Relaxed point defects in FeCo3Ta2Al2 (Pn-3m)

Each is one defect in a periodic cell, named by the atoms that it adds and removes. Nearby atoms may have rearranged, and its site needn't be the most stable one. Unless it was free, the lattice is the bulk crystal's, which may come from another functional.

One Fe vacancy (Al16Co24Fe7Ta16, net moment 22 μB), relaxed in r2SCAN:
63
Lattice="5.9207 -5.9207 -5.9207 5.9207 5.9207 -5.9207 5.9207 5.9207 5.9207" pbc="T T T"
Co 8.881 0 -8.881
Ta 10.374 1.463 -7.384
Co 5.925 -2.961 -5.917
Co 8.882 -0.004 -5.917
Co 8.881 2.96 -5.921
Co 11.845 2.961 -5.925
Ta 7.384 1.467 -4.458
Al 13.323 4.439 -4.452
Ta 4.458 4.458 -4.454
Ta 10.378 4.454 -4.458
Al 4.452 -4.439 -4.439
Al 7.401 -1.481 -4.44
Al 10.36 1.468 -4.439
Al 7.402 4.452 -4.439
Fe 2.96 -2.96 -2.96
Co 5.897 -2.96 -2.96
Co 2.96 0 -2.96
Co 5.925 -0.004 -2.959
Co 8.881 0.023 -2.96
Fe 2.96 2.96 -2.96
Co 5.921 2.96 -2.96
Fe 8.881 2.96 -2.96
Co 11.841 2.96 -2.96
Co 5.925 5.925 -2.961
Co 8.881 5.897 -2.96
Co 11.837 5.925 -2.959
Ta 1.467 -1.463 -1.463
Al 4.452 -1.482 -1.482
Ta 7.453 -1.533 -1.533
Al 1.482 1.482 -1.468
Ta 4.458 1.463 -1.467
Al 7.402 1.468 -1.482
Ta 10.378 1.467 -1.463
Al 4.439 4.439 -1.468
Ta 7.384 4.454 -1.463
Al 10.36 4.452 -1.482
Ta 13.304 4.458 -1.467
Al 7.401 7.401 -1.481
Al 13.31 7.402 -1.482
Ta 10.309 7.453 -1.533
Fe 0.028 0.028 0.028
Co 2.959 0.004 0.004
Fe 5.949 -0.028 -0.028
Co 8.88 -0.004 -0.004
Co 2.96 2.96 -0.023
Co 5.917 2.961 0.004
Co 8.881 2.96 0
Fe 5.892 5.892 0.028
Co 8.882 5.925 -0.004
Fe 11.813 5.949 -0.028
Co 8.881 8.881 0.023
Co 11.837 8.88 -0.004
Ta 1.533 1.533 1.533
Al 4.44 1.481 1.481
Ta 7.388 1.463 1.463
Ta 4.388 4.388 1.533
Al 7.389 4.439 1.482
Ta 10.374 4.458 1.463
Ta 7.384 7.384 1.467
Al 10.36 7.402 1.468
Co 5.944 2.96 2.96
Co 5.917 5.917 2.959
Al 4.44 4.44 4.44
